Relaxed point defects in In2CaO4 (P4122)

Each is one defect in a periodic cell, named by the atoms that it adds and removes. Nearby atoms may have rearranged, and its site needn't be the most stable one. Unless it was free, the lattice is the bulk crystal's, which may come from another functional.

In in place of one Ca atom (Ca15In33O64, charge +1), relaxed in r2SCAN:
112
Lattice="6.5229 6.5229 -9.1988 6.5229 -6.5229 -9.1988 -6.5229 6.5229 -9.1988" pbc="T T T"
O 6.453 4.996 -25.185
O 4.991 6.44 -23.125
O 4.971 3.332 -22.953
O 8.064 3.34 -23.027
In 6.523 4.867 -23
In 4.932 8.112 -21.856
O 6.593 4.981 -20.814
Ca 8.167 3.263 -20.701
O 3.175 4.968 -20.674
In 1.654 6.524 -20.702
O 3.188 8.063 -20.729
Ca 1.642 9.78 -20.705
O 6.603 1.537 -20.562
In 4.916 4.935 -19.56
O 1.644 0.156 -18.497
O 4.878 3.119 -18.452
O 1.54 6.591 -18.519
Ca 9.785 1.65 -18.401
In 3.261 1.655 -18.401
In 6.53 1.657 -18.396
O 1.646 3.12 -18.352
O 8.042 3.195 -18.367
In 0.004 8.182 -18.394
Ca 3.262 8.168 -18.401
O 1.548 9.727 -18.372
O 11.53 0.081 -18.288
O 4.88 0.157 -18.303
O 4.984 6.591 -18.283
In 1.609 4.935 -17.241
O -0.079 1.537 -16.241
O 3.308 1.544 -16.205
O 6.428 1.533 -16.23
O -0.074 8.056 -16.217
O 3.348 -1.532 -16.125
O 9.866 -1.547 -16.132
In 4.874 -0.005 -16.096
In 11.388 -0.001 -16.105
O 9.856 1.544 -16.078
Ca 4.888 3.265 -16.094
O 3.349 4.968 -16.128
In 4.87 6.525 -16.099
O 3.336 8.063 -16.073
O 6.44 -1.53 -15.993
O -0.069 4.981 -15.988
O 6.441 4.982 -15.985
In 1.578 1.589 -14.972
In 8.108 1.589 -14.954
In 1.592 8.112 -14.945
O 4.978 -0.066 -13.928
O -1.541 6.45 -13.908
O 4.995 6.441 -13.918
O 4.984 -3.185 -13.769
O 8.069 -3.194 -13.824
In 6.521 -1.655 -13.803
Ca 3.263 -1.644 -13.794
Ca 9.782 -1.638 -13.807
O -1.54 3.34 -13.774
O 1.553 3.33 -13.849
O 4.978 3.329 -13.78
O 8.063 3.337 -13.834
In 0.001 4.867 -13.802
Ca 3.265 4.884 -13.795
In 6.525 4.868 -13.8
O 1.542 -0.072 -13.695
O 8.051 -0.082 -13.684
O 1.533 6.44 -13.676
In 4.935 1.593 -12.636
In -1.577 8.113 -12.633
O 6.606 -1.541 -11.617
O 0.071 4.996 -11.616
O 6.607 4.993 -11.61
Ca 8.159 -3.258 -11.51
O 3.182 -1.542 -11.471
In 1.653 0.002 -11.504
O 3.183 1.546 -11.53
Ca 1.635 3.26 -11.508
O -3.347 4.991 -11.477
O 3.181 4.976 -11.471
In -4.873 6.518 -11.505
In 1.659 6.522 -11.498
O 3.19 8.066 -11.525
O 0.075 1.534 -11.386
O 6.607 1.536 -11.374
O -3.306 8.067 -11.399
In 4.929 -1.573 -10.354
In -1.605 4.941 -10.363
In 4.925 4.922 -10.351
O 1.533 0.086 -9.326
O 1.518 6.604 -9.314
In 6.518 -4.866 -9.208
O 5.006 -3.329 -9.236
Ca 3.262 1.644 -9.201
In -0.004 1.659 -9.208
O -1.547 3.205 -9.231
O 1.54 3.185 -9.18
O 4.983 3.185 -9.224
O 4.991 0.086 -9.078
In 1.595 -1.572 -8.051
In 1.599 4.922 -8.054
In -4.917 4.94 -8.041
O -0.084 1.536 -7.03
Ca 4.88 -3.259 -6.902
O 3.342 -1.543 -6.932
In 4.871 0.002 -6.9
O 3.341 1.546 -6.874
Ca -1.641 3.257 -6.898
Ca 4.889 3.259 -6.896
In 1.589 1.593 -5.768
Ca 3.261 -1.643 -4.609
O 1.545 -0.066 -4.474
In -1.585 1.589 -3.45
O 0.095 1.533 -2.175
